Relaxed structures: amorphous Co70B20Si10

A learned potential made each cell by melting and quenching, and DFT then relaxed it at 0 K.

A cell of the glass, with its volume free (20 B, 70 Co and 10 Si atoms), relaxed in r2SCAN:
100
Lattice="9.9192 0 0 0 9.9192 0 0 0 9.9192" pbc="T T T"
Co 2.124 2.059 -0.001
Co 3.363 4.372 0.29
Co 0.181 0.6 0.534
B 5.462 4.282 0.519
Co 7.896 9.625 0.74
Si 2.32 9.844 0.919
Si 1.061 5.904 0.981
Co 5.348 9.893 1.029
Co 6.574 7.775 1.208
Co 4.809 6.067 1.488
Co 8.717 6.714 1.531
Co 2.639 7.592 1.523
Co 6.076 2.347 1.692
Si 8.37 2.366 1.656
Co 7.141 4.58 1.822
B 4.648 8.057 1.841
Co 3.571 1.643 1.893
Si 2.016 3.507 1.884
Co 9.703 4.267 1.948
B 9.1 0.337 2.277
Co 4.458 3.811 2.395
Co 0.788 9.039 2.509
Co 0.735 1.832 2.597
B 5.195 0.844 2.828
Co 2.699 5.494 2.769
Co 3.487 9.408 2.869
Co 7.28 0.846 3.002
Co 6.676 6.544 3.168
Co 0.526 6.588 3.212
Co 8.28 8.468 3.16
B 4.889 5.454 3.426
Co 5.874 8.85 3.378
B 2.139 7.833 3.552
Si 8.504 5.316 3.719
Co 4.115 7.223 3.734
Co 8.66 2.965 3.918
Co 3.068 2.55 3.99
Co 6.161 4.009 3.998
Co 1.064 4.364 4.092
Si 1.867 0.472 4.16
Co 9.372 0.48 4.267
Co 4.648 0.622 4.699
Co 0.318 8.229 4.88
Si 6.773 2.072 5.021
Co 3.675 4.772 5.004
Co 0.96 2.3 5.189
Co 5.736 6.068 5.203
Co 2.052 6.502 5.213
Co 2.915 8.748 5.25
Co 7.173 9.773 5.18
Co 7.794 7.415 5.355
B 9.557 3.812 5.617
Co 9.714 5.965 5.698
Co 7.675 4.622 5.767
B 3.976 6.788 5.846
Co 5.325 8.335 5.782
Co 4.747 2.82 5.942
B 2.748 3.148 5.883
Co 8.821 1.817 6.203
B 8.783 9.526 6.244
Co 0.823 0.122 6.338
Co 2.916 1.197 6.383
B 5.752 4.538 6.412
Co 1.407 4.337 6.599
B 3.938 9.51 6.784
Co 5.551 0.65 6.86
B 7.515 0.755 7.187
Co 6.8 2.785 7.228
Co 9.769 8.064 7.282
Si 3.296 5.37 7.461
Co 8.093 6.33 7.537
Co 3.347 7.831 7.483
Co 7.191 8.712 7.51
Co 9.053 3.953 7.627
Co 5.544 6.574 7.565
Co 0.849 2.143 7.7
B 7.024 4.731 7.844
B 4.961 2.176 7.936
B 5.192 8.695 7.895
Co 3.057 2.99 7.962
Si 0.514 6.038 8.005
B 8.382 2.092 8.238
Co 5.134 4.219 8.303
Co 9.124 0.224 8.364
Co 1.647 9.856 8.48
Co 3.95 0.355 8.787
Co 6.585 0.993 9.049
Co 1.26 4.211 9.122
B 4.485 5.86 9.313
Co 2.458 6.435 9.253
Si 8.269 7.698 9.33
B 2.628 8.351 9.381
B 6.29 8.852 9.367
Co 7.195 3.354 9.582
Co 6.605 5.873 9.614
Co 9.582 2.703 9.74
Co 8.874 5.103 9.727
Co 4.55 7.832 9.668
Co 4.639 2.394 9.874
Co 0.586 8.119 9.907

A cell of the glass, with its volume free (20 B, 70 Co and 10 Si atoms), relaxed in r2SCAN:
100
Lattice="9.9051 0 0 0 9.9051 0 0 0 9.9051" pbc="T T T"
Si 7.357 3.765 0.032
Co 3.254 0.496 0.1
B 4.755 6.282 0.414
Co 8.805 1.921 0.468
Co 9.52 9.558 0.458
Co 8.9 5.132 0.64
Co 8.466 7.497 0.56
B 0.647 7.868 0.818
Co 6.48 1.951 0.929
Co 6.001 7.847 0.865
Co 1.534 4.699 1.111
Co 2.471 7.037 1.064
Co 5.231 0.088 1.159
B 3.751 8.525 1.283
Si 1.809 1.958 1.539
Co 3.818 4.822 1.556
Co 1.751 9.436 1.573
Co 4.125 2.323 1.674
B 5.618 3.65 1.737
Si 7.53 9.519 1.729
Co 6.25 5.643 1.8
Co 9.795 3.355 2.067
Co 0.277 6.382 2.119
B 7.986 1.688 2.385
Co 7.431 3.642 2.509
B 8.415 5.445 2.571
Co 0.029 1.083 2.711
Co 4.39 7.144 2.7
Co 9.768 8.629 2.779
Co 3.725 9.694 2.912
Co 7.693 7.425 2.968
Si 2.452 5.709 3.127
Co 2.139 3.485 3.257
Co 6.038 1.672 3.425
Co 2.007 7.889 3.533
Co 5.894 9.023 3.468
Co 4.839 4.036 3.586
Si 3.658 1.932 3.849
Co 8.054 9.899 3.905
Co 1.774 0.45 4.149
Co 9.614 4.288 4.126
Co 7.378 5.37 4.246
Co 8.406 2.295 4.27
Co 9.754 6.664 4.312
B 6.677 3.507 4.425
B 4.141 8.34 4.418
B 9.756 0.757 4.826
Co 5.865 7.06 4.757
B 6.502 0.548 5.12
Co 3.514 6.517 5.123
B 8.044 7.156 5.133
Co 4.486 0.351 5.215
Co 0.931 2.52 5.303
Co 1.574 5.143 5.267
Co 9.604 8.693 5.425
Co 3.273 3.426 5.521
B 1.407 7.212 5.533
Co 5.381 4.883 5.737
B 8.747 5.485 5.661
Co 2.574 8.79 5.718
B 2.674 1.117 5.876
Co 5.813 2.433 5.874
Co 7.163 8.69 5.959
Co 7.907 3.727 6.083
Co 8.235 0.986 6.221
B 9.896 4.275 6.34
Co 4.714 8.125 6.631
B 3.392 5.18 6.654
Co 0.91 0.398 6.795
B 4.153 1.744 6.788
Co 7.377 6.348 6.895
Co 0.053 6.437 6.856
B 1.004 8.272 7.018
Co 5.883 0.401 7.201
Co 2.501 6.913 7.39
Co 9.804 2.591 7.452
Si 2.239 2.237 7.599
Co 1.643 4.463 7.602
Co 3.383 0.025 7.665
Co 4.146 3.634 7.667
Si 6.393 4.303 7.707
Co 4.897 6.122 7.803
Co 9.012 8.37 7.98
Co 7.326 2.247 8.169
Co 8.734 4.605 8.151
Si 6.495 8.013 8.249
Si 9.033 0.683 8.375
B 8.639 6.496 8.64
Co 5.014 1.762 8.911
Co 1.575 8.708 8.996
B 5.131 9.595 8.994
Co 3.113 5.501 9.201
Co 3.951 7.979 9.203
Co 1.147 1.22 9.296
Co 0.7 6.381 9.251
Co 6.836 5.983 9.358
Co 7.152 9.827 9.394
Si 0.415 3.524 9.473
Co 2.803 3.107 9.664
Co 5.158 4.143 9.726

A cell of the glass, with its volume free (20 B, 70 Co and 10 Si atoms), relaxed in r2SCAN:
100
Lattice="9.923 0 0 0 9.923 0 0 0 9.923" pbc="T T T"
Co 2.68 6.3 0.144
Co 2.798 2.011 0.248
Co 3.991 4.05 0.238
Si 0.723 7.864 0.234
Co 4.21 9.861 0.422
Co 6.616 0.63 0.66
B 4.525 7.791 0.819
Co 8.082 8.7 0.892
Co 6.123 4.378 1.161
Co 0.416 1.876 1.255
Co 4.769 2.108 1.401
Co 0.841 4.771 1.367
B 8.303 1.374 1.501
Co 9.152 6.787 1.479
Co 2.601 8.489 1.477
B 6.018 8.86 1.45
Co 6.421 6.843 1.608
B 2.059 0.618 1.683
B 2.843 4.967 1.741
Co 8.445 3.552 1.762
B 7.82 5.424 1.945
Co 0.214 9.409 1.989
Co 2.385 2.978 2.289
Co 4.028 6.503 2.313
B 5.52 0.429 2.399
Co 6.636 2.327 2.635
Co 1.497 6.716 2.579
B 0.315 3.286 2.672
Co 4.499 4.032 2.751
Co 3.594 0.418 2.951
Co 7.562 9.767 2.969
B 3.479 8.189 3.219
Co 9.435 5.162 3.29
Co 5.392 8.471 3.317
Co 8.9 1.855 3.448
Co 6.761 4.837 3.508
B 5.636 6.503 3.524
Co 1.301 1.179 3.637
Co 7.556 7.26 3.601
Co 2.546 4.992 3.841
Co 9.739 7.766 3.872
Co 1.886 8.847 3.94
B 9.513 9.901 3.933
B 4.672 5.29 4.327
Co 5.729 0.713 4.434
Co 3.305 2.559 4.432
Co 0.738 3.327 4.523
B 7.198 1.998 4.559
Co 5.578 3.243 4.782
B 6.824 8.765 4.8
B 2.841 0.56 4.89
Co 3.679 7.051 4.853
Si 8.185 5.665 5.05
B 9.815 1.631 5.203
Co 8.037 0.313 5.359
Co 8.287 3.435 5.424
Co 0.463 5.549 5.454
Co 6.116 6.44 5.584
Si 1.495 7.462 5.724
Si 4.821 8.868 5.677
Co 0.476 9.623 5.73
Si 2.26 4.057 5.984
Co 8.859 7.622 6.094
Co 4.275 1.36 6.252
Co 1.742 1.729 6.274
B 6.506 4.369 6.305
Co 4.378 4.849 6.277
Co 2.742 9.219 6.505
Co 6.487 2.1 6.563
Co 6.738 8.516 6.909
Co 9.277 1.636 7.08
Co 8.212 5.405 7.219
B 0.14 6.375 7.234
Co 0.356 3.955 7.311
Co 2.219 5.898 7.444
Co 4.399 7.131 7.434
Si 8.835 9.42 7.485
B 0.948 0.28 7.688
Co 3.393 3.242 7.833
Si 7.967 3.275 7.831
Co 0.874 8.154 7.893
Co 4.878 9.63 7.882
Si 6.509 6.53 8.044
Co 7.02 0.68 8.227
Si 3.008 0.932 8.171
Co 5.845 4.222 8.269
B 3.904 5.195 8.393
Co 1.032 2.095 8.674
Co 8.458 7.576 8.768
Co 5.09 1.919 8.936
Si 3.068 8.326 8.881
Co 0.204 5.854 9.122
Co 1.829 4.197 9.293
Co 6.065 8.357 9.401
Co 9.002 0.708 9.588
Co 9.43 3.523 9.576
Co 1.524 9.92 9.71
Co 7.794 5.341 9.782
Co 5.087 6.11 9.754
Co 7.155 2.718 9.881

A cell of the glass, with its volume free (20 B, 70 Co and 10 Si atoms), relaxed in r2SCAN:
100
Lattice="9.9006 0 0 0 9.9006 0 0 0 9.9006" pbc="T T T"
Co 7.478 9.14 0.013
Co 2.973 0.591 0.119
Co 2.974 7.463 0.15
Co 9.508 0.636 0.171
Co 1.211 2.641 0.253
Co 4.502 5.384 0.254
Co 8.11 6.64 0.323
Co 3.721 2.821 0.399
Co 6.069 3.338 0.386
B 7.744 4.661 0.637
B 5.169 1.432 0.832
Co 9.713 4.64 0.841
Co 2.245 4.84 0.825
Si 1.215 8.953 0.82
Co 7.399 1.465 1.129
B 9.248 2.46 1.184
B 6.892 7.819 1.396
Co 4.898 7.483 1.787
Co 9.059 8.282 1.834
Co 6.375 5.552 1.854
B 3.363 6.226 1.938
Co 5.728 9.759 1.881
B 2.509 3.068 2.004
Co 1.623 1.066 2.096
Co 1.18 6.755 2.064
Co 3.255 9.127 2.054
B 7.623 9.539 2.177
Co 4.37 4.021 2.35
Si 8.644 5.933 2.415
Co 3.898 1.445 2.534
Co 8.012 3.592 2.485
Co 9.165 0.924 2.607
Co 0.566 3.157 2.571
Co 5.992 2.374 2.718
Co 2.388 5.003 3.209
Co 0.982 8.885 3.184
Co 6.882 7.883 3.389
B 5.987 4.24 3.634
Co 4.81 5.963 3.68
Co 3.029 7.489 3.693
Co 6.955 0.718 3.937
B 0.856 1.006 3.971
Co 4.874 9.224 3.996
Co 2.331 2.705 4.07
Co 9.839 4.676 4.141
Co 9.412 7.053 4.17
Co 7.364 5.507 4.34
Co 2.662 0.12 4.424
B 1.365 6.283 4.351
Co 9.248 2.277 4.511
B 3.763 4.333 4.527
Co 8.954 9.308 4.491
Co 4.671 2.216 4.795
Co 7.067 3.067 4.895
B 1.861 4.59 5.046
B 7.644 7.295 5.157
Co 1.331 8.077 5.386
Co 5.248 7.41 5.552
B 3.43 8.344 5.562
B 8.164 0.911 5.684
Co 3.146 6.171 5.709
Co 6.913 9.048 5.728
Co 5.387 4.642 5.785
Co 0.51 0.569 6.013
Si 2.627 1.618 6.044
Co 0.83 3.2 6.131
Si 8.614 4.61 6.106
Co 4.421 0.093 6.318
Co 0.761 5.772 6.305
Co 3.165 3.802 6.383
Co 6.364 1.338 6.5
Co 9.08 7.769 6.55
B 2.395 9.356 6.639
Co 7.059 6.413 6.845
B 4.637 2.427 6.856
Co 8.547 2.407 6.879
Si 6.675 3.433 7.421
Si 4.876 6.062 7.568
Co 8.566 9.805 7.566
Co 1.37 7.561 7.657
Co 3.747 8.034 7.691
Co 6.096 9.083 7.867
B 3.382 0.157 8.073
Si 0.296 1.801 8.153
Co 2.604 2.159 8.161
Co 2.713 5.739 8.242
Co 9.01 5.869 8.167
Co 4.593 3.885 8.277
Co 0.771 4.166 8.3
B 7.745 7.682 8.362
Co 1.404 9.784 8.382
Co 4.933 1.395 8.598
Si 7.199 1.267 8.758
Co 6.734 5.117 8.889
B 2.693 3.918 8.973
Co 9.577 8.227 9.114
Co 8.445 3.131 9.334
Co 5.88 7.265 9.375
Si 0.852 6.349 9.653
Si 4.762 9.17 9.799
